Relaxed structures from a DFT study of interstitial H near the interface of amorphous ZrO2 on amorphous Al2O3

They can include metastable forms and reference structures, such as a clean host or a free molecule. Learned potentials proposed many of the starting structures, and made any amorphous part.

A periodic cell (Al52HO158Zr40, charge -1), relaxed in r2SCAN:
251
Lattice="11 0 0 0 11 0 0 0 23.5601" pbc="T T T"
Al 3.297 7.115 0.045
O 0.712 4.497 0.127
Zr 0.033 6.549 0.149
Zr 4.624 2.25 0.423
Zr 1.125 9.457 0.375
O 2.312 0.149 0.546
O 9.61 3.089 0.505
O 3.736 5.386 0.517
O 7.119 7.231 0.5
Zr 8.128 1.786 0.803
O 10.131 8.276 1.046
Zr 4.51 9.965 0.999
Zr 8.066 8.889 1.059
O 1.694 7.532 1.228
O 4.406 7.745 1.368
O 8.621 10.933 1.4
O 7.449 4.952 1.589
O 0.854 1.93 1.653
O 6.342 9.803 1.707
Zr 5.361 5.766 1.864
O 4.356 1.06 1.981
O 5.007 3.656 1.994
O 10.236 5.854 2.102
Zr 0.011 3.797 2.161
O 0.791 9.777 2.39
O 6.965 1.616 2.547
O 3.346 9.857 2.63
Zr 2.101 0.585 2.749
O 1.62 4.3 3.082
Zr 10.667 8.014 3.069
O 8.542 8.927 3.099
Zr 2.987 7.903 3.166
O 3.952 6.111 3.337
O 6.667 6.694 3.348
Zr 8.286 5.325 3.41
Zr 7.467 10.794 3.412
Zr 5.192 2.376 3.595
O 9.502 3.587 3.571
O 1.289 7.012 3.873
O 3.29 1.611 4.089
O 9.112 0.726 4.179
O 6.947 3.909 4.215
O 9.409 6.936 4.395
O 6.12 9.562 4.37
O 0.999 0.731 4.458
Zr 2.659 5.018 4.616
O 4.41 3.911 4.694
Zr 7.482 7.953 4.853
Zr 8.369 2.483 5.028
O 3.491 8.446 4.994
O 10.945 8.934 4.972
O 6.526 1.406 5.088
Zr 10.433 10.816 5.529
O 8.513 9.658 5.638
O 1.83 3.426 5.668
O 7.524 5.974 5.693
Zr 2.339 1.425 5.976
Zr 5.826 4.755 5.989
Zr 4.793 9.512 6.032
Zr 10.898 7.155 6.119
O 4.18 0.479 6.231
O 1.624 5.954 6.193
O 10.035 1.945 6.272
O 10.209 5.176 6.306
O 4.171 5.948 6.42
O 6.511 8.34 6.61
O 7.712 3.465 6.706
O 1.301 10.874 6.782
O 4.867 3.27 7.196
Zr 0.757 4.153 7.261
Zr 5.741 1.42 7.476
Zr 8.492 5.245 7.542
O 1.111 8.085 7.503
O 7.795 0.824 7.647
O 9.375 7.327 7.648
Zr 7.829 9.709 7.569
O 9.937 10.46 7.586
Zr 2.937 6.936 7.691
O 3.733 8.835 7.662
O 1.535 2.324 7.915
O 5.837 10.358 7.897
O 6.412 5.308 7.979
Zr 9.584 1.616 8.259
O 10.001 3.747 8.432
Zr 0.764 9.865 8.483
O 1.507 5.499 8.583
O 3.957 0.982 8.827
Zr 5.08 4.23 9.054
O 6.157 2.419 9.241
O 4.002 6.023 9.432
O 0.026 0.735 9.538
O 8.376 9.294 9.492
Zr 4.365 9.924 9.475
O 8.581 5.593 9.57
H 3.668 8.214 9.601
Zr 2.284 1.724 9.761
O 3.204 3.597 9.753
O 2.225 10.366 9.833
Zr 9.462 7.462 9.943
O 8.944 2.173 10.123
O 0.023 8.751 10.064
O 5.83 8.521 10.229
Zr 2.118 5.304 10.529
Zr 9.584 4.075 10.64
O 2.099 7.336 10.565
O 0.787 3.725 10.664
O 5.819 10.963 10.665
Zr 5.628 1.882 11.141
O 5.584 4.05 11.082
O 10.581 6.071 11.146
Zr 4.376 7.357 11.103
Zr 7.284 9.64 11.208
Zr 10.179 0.856 11.473
O 3.707 1.613 11.464
O 8.463 7.882 11.627
Zr 1.548 8.971 11.646
O 3.652 9.159 11.66
O 1.285 1.43 11.763
O 8.197 0.388 11.953
O 8.216 4.461 12.159
O 6.169 6.59 12.22
O 10.158 2.726 12.294
Al 6.491 4.868 12.29
O 3.254 5.874 12.252
O 10.903 10.116 12.338
Al 0.868 3.165 12.379
Al 2.731 1.217 12.915
Al 10.762 6.291 12.911
O 6.453 2.119 12.977
Al 7.531 7.366 13.126
O 1.094 7.473 13.14
O 0.67 4.779 13.229
O 6.966 9.124 13.191
O 2.072 10.49 13.449
Al 8.096 1.355 13.543
O 2.206 2.888 13.558
O 9.081 6.324 13.715
O 4.237 0.633 13.828
Al 2.717 6.59 13.827
O 9.79 0.752 13.896
O 6.596 4.631 14.057
Al 8.38 4.565 14.138
Al 0.292 10.691 14.087
O 3.513 8.179 14.22
Al 5.603 1.524 14.428
Al 3.558 10.005 14.429
O 8.627 2.84 14.485
O 4.367 5.864 14.709
O 7.015 0.47 14.752
Al 1.515 4.072 14.848
O 6.754 7.331 14.926
Al 6.844 9.694 14.861
O 0.829 1.204 15.111
Al 10.202 2.129 15.112
Al 4.89 7.529 15.213
Al 5.388 4.613 15.321
O 1.938 5.803 15.272
O 10.791 9.647 15.419
O 10.822 3.827 15.508
O 5.173 9.498 15.467
O 5.203 2.815 15.583
O 8.215 9.172 15.848
O 8.409 5.209 15.979
O 3.053 10.793 15.958
Al 8.189 7.299 16.083
Al 2.176 1.326 16.232
O 2.382 3.181 16.178
O 9.967 7.072 16.391
O 9.624 1.22 16.521
Al 9.314 10.415 16.547
Al 10.228 5.182 16.612
Al 0.041 8.446 16.687
O 4.302 7.361 16.885
Al 2.248 6.236 16.997
O 5.838 4.881 17.077
Al 4.344 10.291 17.165
Al 5.485 2.405 17.346
O 1.611 7.907 17.333
O 5.272 0.733 17.463
Al 7.626 4.652 17.512
O 0.7 5.492 17.548
O 7.228 2.842 17.556
O 7.346 7.152 17.68
Al 8.493 1.65 17.761
O 10.328 9.679 17.827
O 8.008 10.971 17.816
O 2.459 1.533 17.942
Al 2.507 3.374 17.968
Al 5.607 7.622 18.013
O 9.56 4.356 18.109
O 3.171 5.167 18.09
O 5.535 9.344 18.212
O 2.969 10.057 18.384
O 4.379 3.154 18.6
Al 4.883 4.976 18.641
Al 2.13 8.642 18.863
Al 6.89 10.22 18.903
O 1.134 3.526 19.139
Al 0.124 5.036 19.218
O 9.122 2.046 19.329
O 7.597 5.108 19.255
Al 2.668 0.487 19.44
O 5.302 6.576 19.369
Al 10.678 10.358 19.423
Al 8.002 6.945 19.451
O 9.733 6.834 19.647
O 0.84 0.612 19.741
O 7.662 8.83 19.702
Al 8.792 3.827 19.774
O 0.68 8.97 19.835
O 3.047 7.903 20.146
O 1.118 6.224 20.153
O 6.684 0.411 20.271
Al 0.971 2.284 20.385
O 2.723 1.977 20.476
O 5.327 4.424 20.452
Al 3.954 3.194 20.565
Al 0.004 7.535 20.59
O 9.434 10.772 20.571
Al 8.244 1.266 20.713
O 10.23 4.236 20.737
O 3.74 10.618 20.742
O 7.809 3.03 21.047
Al 2.688 6.292 20.981
Al 5.711 6.069 21.175
O 7.261 6.941 21.174
O 2.961 4.508 21.321
Al 5.257 0.283 21.432
Al 7.237 8.677 21.41
Al 3.954 8.865 21.366
O 5.047 2.21 21.573
O 5.651 9.35 21.703
Al 6.351 3.454 21.835
O 4.314 6.939 21.923
O 0.416 2.396 22.088
O 0.046 8.051 22.288
Al 9.507 10.616 22.323
O 8.44 0.997 22.48
Al 10.326 3.845 22.545
O 6.364 5.061 22.597
O 1.941 6.336 22.631
O 8.395 9.274 22.592
O 9.401 5.49 22.935
O 3.103 8.915 23.016
Al 2.472 4.533 23.093
O 0.045 10.942 23.067
O 5.096 0.359 23.206
O 2.741 2.764 23.419
Al 1.252 1.522 23.479
O 6.566 2.695 23.487
Al 7.74 5.679 23.522

A periodic cell (Al52HO158Zr40, charge -1), relaxed in r2SCAN:
251
Lattice="11 0 0 0 11 0 0 0 23.5601" pbc="T T T"
O 0.701 4.499 0.126
Zr 0.012 6.553 0.144
Al 3.268 7.124 0.086
Zr 4.62 2.235 0.424
Zr 1.113 9.467 0.36
O 2.311 0.151 0.544
O 9.6 3.086 0.511
O 3.714 5.397 0.544
O 7.077 7.234 0.481
Zr 8.125 1.776 0.809
O 10.091 8.292 1.008
Zr 4.489 9.967 1.039
Zr 8.022 8.898 1.05
O 1.644 7.549 1.259
O 4.374 7.753 1.413
O 8.618 10.923 1.39
O 0.86 1.947 1.649
O 7.425 4.969 1.582
O 6.32 9.812 1.73
Zr 5.347 5.769 1.876
O 4.339 1.049 1.983
O 4.998 3.645 1.996
O 10.241 5.861 2.081
Zr 0.021 3.814 2.167
O 0.754 9.833 2.348
O 6.961 1.592 2.549
O 3.32 9.852 2.69
Zr 2.096 0.597 2.751
Zr 10.666 8.064 3.008
O 1.615 4.298 3.126
O 8.522 8.922 3.081
O 6.645 6.708 3.349
Zr 3.006 7.918 3.282
Zr 8.279 5.33 3.4
O 3.956 6.119 3.38
Zr 7.505 10.793 3.46
Zr 5.22 2.357 3.593
O 9.509 3.614 3.566
O 1.272 7.075 3.914
O 9.149 0.779 4.139
O 3.341 1.55 4.122
O 6.955 3.908 4.195
O 9.411 6.942 4.345
O 1.009 0.764 4.444
O 6.091 9.558 4.38
O 4.431 3.873 4.694
Zr 2.704 4.979 4.656
Zr 7.482 7.964 4.841
O 10.872 8.978 4.867
Zr 8.405 2.505 5.034
O 6.565 1.397 5.108
O 3.496 8.437 5.152
Zr 10.452 10.828 5.516
O 7.566 5.981 5.644
O 8.47 9.764 5.565
O 1.878 3.418 5.74
Zr 2.359 1.421 5.978
Zr 5.829 4.8 5.962
Zr 10.882 7.111 5.974
Zr 4.868 9.573 6.098
O 1.601 5.923 6.157
O 10.056 1.955 6.263
O 10.224 5.115 6.273
O 4.178 0.525 6.391
O 4.155 5.91 6.408
O 6.585 8.377 6.622
O 7.692 3.477 6.702
O 1.312 10.893 6.762
O 4.926 3.346 7.211
O 1.103 8.191 7.154
Zr 0.795 4.206 7.302
Zr 5.88 1.548 7.517
Zr 8.522 5.25 7.525
Zr 2.835 7.11 7.58
O 9.439 7.285 7.617
Zr 7.9 9.763 7.552
O 9.981 10.416 7.555
O 7.902 0.876 7.702
O 4.022 8.787 7.804
O 6.458 5.437 7.919
O 5.933 10.453 7.902
O 1.487 2.322 7.977
Zr 9.726 1.597 8.266
O 10.047 3.775 8.452
Zr 0.913 9.799 8.475
O 1.512 5.653 8.602
Zr 5.138 4.405 9.02
H 2.246 8.399 9.013
O 4.28 1.183 9.066
O 6.351 2.644 9.211
O 4.051 6.22 9.519
O 8.384 9.235 9.476
Zr 4.386 10.072 9.484
O 0.027 0.63 9.578
O 3.271 3.7 9.62
O 8.598 5.598 9.565
O 2.361 10.692 9.621
Zr 2.274 1.819 9.818
Zr 9.506 7.448 9.922
O 9.026 2.157 10.117
O 0.114 8.707 10.089
O 5.733 8.518 10.245
Zr 2.202 5.295 10.513
Zr 9.583 4.068 10.638
O 0.918 3.663 10.662
O 5.871 10.981 10.714
O 2.222 7.29 10.877
Zr 5.55 1.946 10.96
O 5.537 4.117 11.055
O 10.61 6.031 11.154
Zr 4.385 7.36 11.247
Zr 7.295 9.61 11.185
O 3.598 9.273 11.393
Zr 10.189 0.839 11.471
O 3.654 1.764 11.513
O 8.473 7.84 11.608
O 1.27 1.39 11.798
Zr 1.52 8.924 11.761
O 8.236 0.321 11.932
O 8.191 4.458 12.134
O 10.173 2.748 12.279
Al 6.465 4.849 12.288
O 3.321 5.707 12.304
O 6.149 6.589 12.255
Al 0.882 3.158 12.396
O 10.877 10.072 12.37
O 6.424 2.09 12.85
Al 2.717 1.212 12.933
Al 10.765 6.256 12.924
Al 7.556 7.349 13.121
O 1.075 7.449 13.231
O 6.969 9.098 13.171
O 0.678 4.761 13.253
Al 8.072 1.348 13.477
O 2.069 10.436 13.454
O 2.177 2.852 13.605
O 9.08 6.292 13.709
O 4.215 0.609 13.81
Al 2.747 6.496 13.828
O 9.78 0.757 13.875
O 6.577 4.603 14.047
O 3.61 8.142 14.008
Al 8.362 4.549 14.128
Al 0.262 10.674 14.097
Al 5.589 1.542 14.326
O 8.599 2.822 14.448
Al 3.575 9.991 14.423
O 6.986 0.478 14.69
O 4.363 5.85 14.724
Al 6.833 9.711 14.826
Al 1.494 4.04 14.873
O 6.763 7.297 14.908
O 0.806 1.165 15.125
Al 10.171 2.111 15.098
Al 4.915 7.516 15.169
Al 5.377 4.587 15.316
O 1.942 5.769 15.287
O 5.159 9.473 15.42
O 10.757 9.629 15.424
O 5.19 2.789 15.544
O 10.795 3.802 15.514
O 8.181 9.172 15.836
O 8.39 5.184 15.972
O 3.036 10.751 15.955
Al 8.168 7.295 16.084
Al 2.155 1.292 16.241
O 2.362 3.149 16.196
O 9.94 7.059 16.393
O 9.587 1.205 16.506
Al 9.287 10.402 16.549
Al 10.197 5.161 16.614
Al 0.015 8.432 16.693
O 4.29 7.385 16.838
Al 2.213 6.212 17.007
O 5.817 4.863 17.067
Al 4.319 10.27 17.177
Al 5.46 2.38 17.316
O 1.592 7.891 17.333
O 5.245 0.712 17.457
O 7.2 2.822 17.539
Al 7.604 4.627 17.504
O 0.666 5.48 17.552
O 7.323 7.142 17.671
Al 8.466 1.635 17.756
O 10.303 9.669 17.829
O 7.982 10.956 17.813
O 2.44 1.502 17.95
Al 2.498 3.346 17.979
Al 5.581 7.606 17.993
O 9.533 4.333 18.105
O 3.152 5.154 18.089
O 5.519 9.328 18.204
O 2.95 10.039 18.393
O 4.362 3.135 18.584
Al 4.865 4.954 18.637
Al 2.109 8.625 18.867
Al 6.87 10.204 18.904
O 1.117 3.514 19.139
Al 0.102 5.023 19.226
O 7.572 5.093 19.244
O 9.098 2.03 19.323
O 5.274 6.564 19.352
Al 7.981 6.929 19.442
Al 10.658 10.348 19.426
Al 2.65 0.469 19.454
O 9.715 6.809 19.637
O 7.652 8.815 19.695
O 0.821 0.598 19.754
Al 8.769 3.812 19.77
O 0.654 8.954 19.825
O 1.1 6.208 20.164
O 3.023 7.894 20.157
O 6.663 0.398 20.271
Al 0.953 2.275 20.39
O 5.302 4.411 20.444
O 2.706 1.972 20.475
Al 3.934 3.187 20.58
Al 10.98 7.521 20.584
O 9.412 10.761 20.57
Al 8.224 1.253 20.712
O 10.206 4.22 20.735
O 3.716 10.606 20.756
O 7.783 3.015 21.036
Al 2.669 6.29 20.999
Al 5.685 6.058 21.169
O 7.239 6.926 21.162
O 2.946 4.507 21.336
Al 5.24 0.263 21.44
Al 7.221 8.662 21.403
Al 3.938 8.849 21.379
O 5.028 2.2 21.584
O 5.636 9.338 21.684
Al 6.337 3.44 21.84
O 4.298 6.933 21.929
O 0.41 2.4 22.092
O 0.03 8.049 22.274
Al 9.492 10.609 22.326
O 8.43 0.996 22.478
Al 10.31 3.842 22.552
O 6.342 5.05 22.588
O 8.369 9.274 22.583
O 1.93 6.345 22.65
O 9.379 5.487 22.93
O 3.095 8.908 23.034
O 0.038 10.949 23.05
Al 2.462 4.536 23.108
O 5.085 0.335 23.214
O 2.741 2.768 23.423
Al 1.249 1.528 23.48
O 6.559 2.685 23.491
Al 7.714 5.684 23.51

A periodic cell (Al52HO158Zr40, charge +1), relaxed in HSE06:
251
Lattice="11 0 0 0 11 0 0 0 23.5601" pbc="T T T"
Al 3.284 7.125 0.084
O 0.696 4.5 0.156
Zr 0.015 6.544 0.171
Zr 4.612 2.227 0.425
Zr 1.095 9.455 0.384
O 9.599 3.072 0.524
O 7.104 7.246 0.496
O 2.285 0.138 0.589
O 3.731 5.402 0.557
Zr 8.11 1.785 0.808
Zr 8.037 8.891 1.047
Zr 4.463 9.972 1.049
O 10.08 8.265 1.058
O 1.638 7.553 1.281
O 4.359 7.75 1.437
O 8.552 10.933 1.425
O 7.411 4.981 1.595
O 0.847 1.935 1.682
O 6.297 9.783 1.739
Zr 5.331 5.755 1.896
O 4.342 1.046 1.994
O 4.983 3.643 2.011
O 10.207 5.836 2.114
Zr 10.99 3.798 2.163
O 0.735 9.809 2.381
O 6.96 1.614 2.606
O 3.306 9.842 2.706
Zr 2.061 0.567 2.763
O 1.588 4.308 3.1
Zr 10.645 8.053 3.058
O 8.489 8.933 3.109
Zr 2.973 7.902 3.246
Zr 8.286 5.337 3.384
O 3.924 6.112 3.379
O 6.654 6.685 3.38
Zr 7.415 10.762 3.382
Zr 5.168 2.363 3.593
O 9.473 3.582 3.564
O 1.248 7.075 3.91
O 3.288 1.559 4.117
O 9.017 0.686 4.249
O 6.952 3.927 4.216
O 9.398 6.953 4.388
O 0.973 0.707 4.476
O 6.093 9.598 4.477
Zr 2.67 4.955 4.6
O 4.414 3.89 4.705
Zr 7.474 7.943 4.872
Zr 8.336 2.49 5.013
O 10.922 8.956 4.963
O 6.438 1.502 5.192
O 3.477 8.363 5.151
Zr 10.392 10.81 5.531
O 1.823 3.373 5.655
O 7.532 5.984 5.71
O 8.531 9.577 5.702
Zr 2.329 1.384 5.957
Zr 5.861 4.726 5.972
O 1.617 5.92 6.142
Zr 10.918 7.147 6.056
Zr 4.791 9.441 6.143
O 4.139 0.404 6.321
O 10.034 1.94 6.279
O 10.231 5.181 6.302
O 4.187 5.878 6.459
O 7.76 3.485 6.689
O 6.504 8.323 6.651
O 1.291 10.846 6.79
O 4.917 3.256 7.2
Zr 0.759 4.107 7.206
Zr 5.749 1.399 7.426
Zr 8.525 5.257 7.517
O 1.103 8.077 7.469
O 7.783 0.81 7.635
Zr 2.909 6.884 7.614
Zr 7.813 9.7 7.582
O 9.924 10.477 7.601
O 9.407 7.289 7.674
O 1.613 2.308 7.922
O 5.829 10.35 7.941
O 6.455 5.299 7.958
O 3.792 8.706 7.964
Zr 9.561 1.616 8.243
O 10.042 3.739 8.429
Zr 0.734 9.893 8.448
O 1.651 5.384 8.509
O 4.016 0.961 8.946
Zr 5.174 4.22 9.014
O 6.184 2.407 9.23
O 0.035 0.745 9.521
O 4.132 6.075 9.489
O 8.379 9.275 9.492
Zr 4.338 9.99 9.542
O 8.578 5.572 9.561
O 3.303 3.595 9.748
H 1.166 7.479 9.691
Zr 2.273 1.73 9.779
O 2.2 10.392 9.833
Zr 9.408 7.436 9.915
O 8.986 2.177 10.122
O 2.039 7.344 10.087
O 0.031 8.699 10.051
O 5.851 8.502 10.171
Zr 2.254 5.218 10.441
O 0.901 3.716 10.639
Zr 9.63 4.078 10.611
O 5.795 10.927 10.772
Zr 5.587 1.886 11.095
O 5.623 4.071 11.07
O 10.596 6.066 11.08
Zr 4.702 7.197 11.118
Zr 7.326 9.657 11.216
O 3.643 8.924 11.352
Zr 10.209 0.903 11.462
O 3.686 1.628 11.475
O 8.47 7.886 11.62
Zr 1.544 8.994 11.621
O 1.293 1.442 11.769
O 8.245 0.364 11.926
O 8.299 4.448 12.141
O 3.233 6.033 12.118
O 10.212 2.773 12.245
O 6.276 6.526 12.225
Al 6.593 4.77 12.299
O 10.971 10.131 12.292
Al 0.914 3.194 12.373
Al 10.791 6.28 12.844
Al 2.736 1.238 12.937
O 6.461 2.126 12.912
O 1.132 7.486 12.984
O 0.733 4.814 13.197
Al 7.615 7.361 13.155
O 6.976 9.104 13.168
O 2.132 10.456 13.379
Al 8.114 1.363 13.508
O 2.234 2.916 13.553
O 9.144 6.318 13.687
O 4.238 0.659 13.841
O 9.838 0.777 13.826
Al 2.769 6.613 13.787
O 6.665 4.634 14.057
O 3.563 8.205 14.133
Al 0.321 10.695 14.066
Al 8.45 4.572 14.167
Al 5.622 1.552 14.401
O 8.658 2.833 14.444
Al 3.592 10.023 14.447
O 4.414 5.89 14.601
O 7.03 0.481 14.69
Al 6.859 9.713 14.836
Al 1.533 4.095 14.851
O 6.804 7.329 14.909
O 0.863 1.2 15.071
Al 10.225 2.132 15.087
O 1.981 5.839 15.239
Al 4.925 7.555 15.178
Al 5.423 4.648 15.294
O 5.19 9.501 15.421
O 10.813 9.649 15.391
O 5.218 2.857 15.533
O 10.824 3.853 15.466
O 8.226 9.196 15.829
O 8.439 5.218 15.976
O 3.039 10.776 15.958
Al 8.204 7.333 16.11
Al 2.184 1.329 16.236
O 2.372 3.183 16.177
O 9.976 7.098 16.394
O 9.617 1.226 16.487
Al 10.234 5.197 16.619
Al 9.318 10.428 16.55
Al 0.058 8.47 16.689
O 4.343 7.361 16.836
Al 2.247 6.248 16.992
O 5.847 4.895 17.052
Al 4.335 10.322 17.184
Al 5.486 2.441 17.305
O 1.625 7.92 17.342
O 5.266 0.769 17.367
O 7.235 2.856 17.513
Al 7.635 4.658 17.505
O 0.707 5.501 17.537
Al 8.488 1.659 17.742
O 7.352 7.164 17.683
O 10.356 9.716 17.813
O 8.015 10.977 17.813
O 2.457 1.535 17.941
Al 2.518 3.38 17.971
Al 5.612 7.637 18.002
O 9.57 4.371 18.111
O 3.178 5.176 18.062
O 5.545 9.368 18.188
O 2.972 10.068 18.404
O 4.388 3.169 18.576
Al 4.885 4.985 18.627
Al 2.122 8.655 18.887
Al 6.906 10.219 18.911
O 1.146 3.544 19.141
Al 0.126 5.044 19.224
O 7.592 5.105 19.245
O 9.088 2.056 19.318
O 5.294 6.588 19.356
Al 10.676 10.379 19.429
Al 2.655 0.501 19.456
Al 7.995 6.938 19.463
O 9.726 6.824 19.672
O 7.658 8.826 19.707
O 0.834 0.633 19.758
Al 8.788 3.83 19.778
O 0.656 8.976 19.84
O 1.111 6.226 20.177
O 3.022 7.915 20.181
O 6.669 0.413 20.275
Al 0.972 2.312 20.4
O 5.311 4.433 20.448
O 2.725 2 20.469
Al 3.948 3.216 20.587
Al 10.995 7.537 20.608
O 9.423 10.789 20.571
Al 8.227 1.276 20.715
O 10.234 4.212 20.744
O 3.714 10.626 20.769
Al 2.672 6.303 21.022
O 7.803 3.035 21.058
Al 5.689 6.074 21.177
O 7.241 6.943 21.177
Al 5.241 0.272 21.446
O 2.957 4.521 21.361
Al 7.22 8.679 21.411
Al 3.936 8.874 21.394
O 5.033 2.221 21.608
O 5.637 9.356 21.693
Al 6.347 3.455 21.85
O 4.297 6.946 21.945
O 0.425 2.4 22.112
O 0.045 8.042 22.315
Al 9.493 10.626 22.32
O 8.429 1.007 22.493
Al 10.316 3.839 22.559
O 6.351 5.061 22.596
O 8.372 9.29 22.598
O 1.929 6.34 22.68
O 9.391 5.484 22.956
Al 2.466 4.538 23.128
O 3.095 8.92 23.063
O 0.024 10.935 23.086
O 5.055 0.337 23.227
Al 1.242 1.53 23.507
O 6.55 2.687 23.515
O 2.74 2.767 23.455
Al 7.718 5.692 23.518
